Relaxed crystal structures

Ca5Cu6O12 (P2/c), relaxed in r2SCAN+U:
{"group": "P2/c", "cell": {"a": 5.452, "b": 6.327, "c": 16.813, "beta": 104.82}, "sites": [["Ca", "2e", 0, 0.2571, 0.25], ["Ca", "4g", 0.0045, 0.2495, 0.452], ["Ca", "4g", 0.0126, 0.2468, 0.8545], ["Cu", "2b", 0.5, 0.5, 0], ["Cu", "2f", 0.5, 0.0152, 0.25], ["Cu", "4g", 0.493, 0.0114, 0.082], ["Cu", "4g", 0.4939, 0.4853, 0.6656], ["O", "4g", 0.248, 0.4398, 0.5647], ["O", "4g", 0.2507, 0.064, 0.9769], ["O", "4g", 0.2519, 0.0483, 0.1529], ["O", "4g", 0.2634, 0.4528, 0.3927], ["O", "4g", 0.2629, 0.4722, 0.7321], ["O", "4g", 0.27, 0.0077, 0.8113]]}

CuFeSc2O5 (P-6m2), relaxed in r2SCAN+U:
{"group": "P-6m2", "cell": {"a": 3.273, "c": 11.667}, "sites": [["Fe", "1c", "1/3", "2/3", 0], ["O", "1a", 0, 0, 0], ["O", "2h", "1/3", "2/3", 0.1721], ["Sc", "2g", 0, 0, 0.2576], ["O", "2i", "2/3", "1/3", 0.3428], ["Cu", "1f", "2/3", "1/3", 0.5]]}

Cu3Fe3Sc5CrO15 (P31m), relaxed in r2SCAN+U:
{"group": "P31m", "cell": {"a": 5.628, "c": 11.61}, "sites": [["Fe", "3c", 0.3328, 0, 0], ["O", "1a", 0, 0, -0.0181], ["O", "2b", "1/3", "2/3", 0.0104], ["O", "3c", 0.3129, 0, 0.1726], ["O", "3c", 0.3473, 0, 0.8278], ["Cr", "1a", 0, 0, 0.2583], ["Sc", "2b", "1/3", "2/3", 0.2539], ["Sc", "1a", 0, 0, 0.7548], ["Sc", "2b", "1/3", "2/3", 0.7346], ["O", "3c", 0.6765, 0, 0.3391], ["O", "3c", 0.6765, 0, 0.6553], ["Cu", "3c", 0.6851, 0, 0.4972]]}

CaCu3Tc4O12 (Im-3), relaxed in r2SCAN+U:
{"group": "Im-3", "cell": {"a": 7.497}, "sites": [["Ca", "2a", 0, 0, 0], ["Cu", "6b", 0, 0.5, 0.5], ["Tc", "8c", 0.25, 0.25, 0.25], ["O", "24g", 0, 0.1767, 0.3054]]}

LaCu3FeTc3O12 (R-3), relaxed in r2SCAN+U:
{"group": "R-3", "cell": {"a": 10.649, "c": 6.541}, "sites": [["La", "3a", 0, 0, 0], ["Fe", "3b", 0, 0, 0.5], ["Cu", "9e", 0.5, 0, 0], ["Tc", "9d", 0.5, 0, 0.5], ["O", "18f", 0.1624, 0.1458, 0.3177], ["O", "18f", 0.044, 0.2607, 0.0874]]}

CaCu3GeTc3O12 (R-3), relaxed in r2SCAN+U:
{"group": "R-3", "cell": {"a": 10.512, "c": 6.443}, "sites": [["Ca", "3a", 0, 0, 0], ["Ge", "3b", 0, 0, 0.5], ["Cu", "9e", 0.5, 0, 0], ["Tc", "9d", 0.5, 0, 0.5], ["O", "18f", 0.154, 0.1399, 0.3259], ["O", "18f", 0.0425, 0.2638, 0.0843]]}

LaCu3AlTc3O12 (R-3), relaxed in r2SCAN+U:
{"group": "R-3", "cell": {"a": 10.568, "c": 6.484}, "sites": [["La", "3a", 0, 0, 0], ["Al", "3b", 0, 0, 0.5], ["Cu", "9e", 0.5, 0, 0], ["Tc", "9d", 0.5, 0, 0.5], ["O", "18f", 0.1564, 0.1401, 0.3242], ["O", "18f", 0.043, 0.2628, 0.0854]]}

YCu3AlTc3O12 (R-3), relaxed in r2SCAN+U:
{"group": "R-3", "cell": {"a": 10.495, "c": 6.451}, "sites": [["Y", "3a", 0, 0, 0], ["Al", "3b", 0, 0, 0.5], ["Cu", "9e", 0.5, 0, 0], ["Tc", "9d", 0.5, 0, 0.5], ["O", "18f", 0.1553, 0.1388, 0.3214], ["O", "18f", 0.0437, 0.2556, 0.0866]]}

CaCu3TiTc3O12 (R-3), relaxed in r2SCAN+U:
{"group": "R-3", "cell": {"a": 10.549, "c": 6.499}, "sites": [["Ca", "3a", 0, 0, 0], ["Ti", "3b", 0, 0, 0.5], ["Cu", "9e", 0.5, 0, 0], ["Tc", "9d", 0.5, 0, 0.5], ["O", "18f", 0.1589, 0.1426, 0.3229], ["O", "18f", 0.0435, 0.262, 0.0858]]}

LaCu3AlTc3O12 (R-3), relaxed in HSE06:
{"group": "R-3", "cell": {"a": 10.549, "c": 6.472}, "sites": [["La", "3a", 0, 0, 0], ["Al", "3b", 0, 0, 0.5], ["Cu", "9e", 0.5, 0, 0], ["Tc", "9d", 0.5, 0, 0.5], ["O", "18f", 0.1576, 0.1407, 0.3236], ["O", "18f", 0.0438, 0.2616, 0.0871]]}

LaCu3AlTc3O12 (P2/c), relaxed in r2SCAN+U:
{"group": "P2/n", "cell": {"a": 7.467, "b": 7.479, "c": 7.468, "beta": 89.95}, "sites": [["Al", "2a", 0, 0, 0], ["Tc", "2b", 0, 0.5, 0.5], ["Tc", "2c", 0, 0.5, 0], ["Tc", "2d", 0, 0, 0.5], ["La", "2e", 0.75, 0.7586, 0.75], ["Cu", "2e", 0.75, 0.2417, 0.75], ["Cu", "2f", 0.75, 0.7598, 0.25], ["Cu", "2f", 0.75, 0.2416, 0.25], ["O", "4g", 0.7561, 0.9321, 0.0504], ["O", "4g", 0.7508, 0.5752, 0.0573], ["O", "4g", 0.0516, 0.7558, 0.9283], ["O", "4g", 0.0558, 0.751, 0.571], ["O", "4g", 0.9312, 0.0507, 0.7563], ["O", "4g", 0.9259, 0.4428, 0.7511]]}

LaCu3AlTc3O12 (P21/m), relaxed in r2SCAN+U:
{"group": "P2_1/m", "cell": {"a": 7.475, "b": 7.48, "c": 7.476, "beta": 89.87}, "sites": [["Al", "2a", 0, 0, 0], ["Tc", "2b", 0.5, 0, 0], ["Tc", "2c", 0, 0, 0.5], ["Tc", "2d", 0.5, 0, 0.5], ["La", "2e", 0.2403, 0.25, 0.2411], ["Cu", "2e", 0.7607, 0.25, 0.7594], ["Cu", "2e", 0.7578, 0.25, 0.2406], ["Cu", "2e", 0.2413, 0.25, 0.7584], ["O", "2e", 0.5588, 0.25, 0.4248], ["O", "2e", 0.5534, 0.25, 0.0762], ["O", "2e", 0.9439, 0.25, 0.4241], ["O", "2e", 0.9527, 0.25, 0.064], ["O", "4f", 0.2494, 0.0758, 0.5568], ["O", "4f", 0.2451, 0.0685, 0.9489], ["O", "4f", 0.0669, 0.9495, 0.2444], ["O", "4f", 0.4223, 0.9427, 0.2495]]}
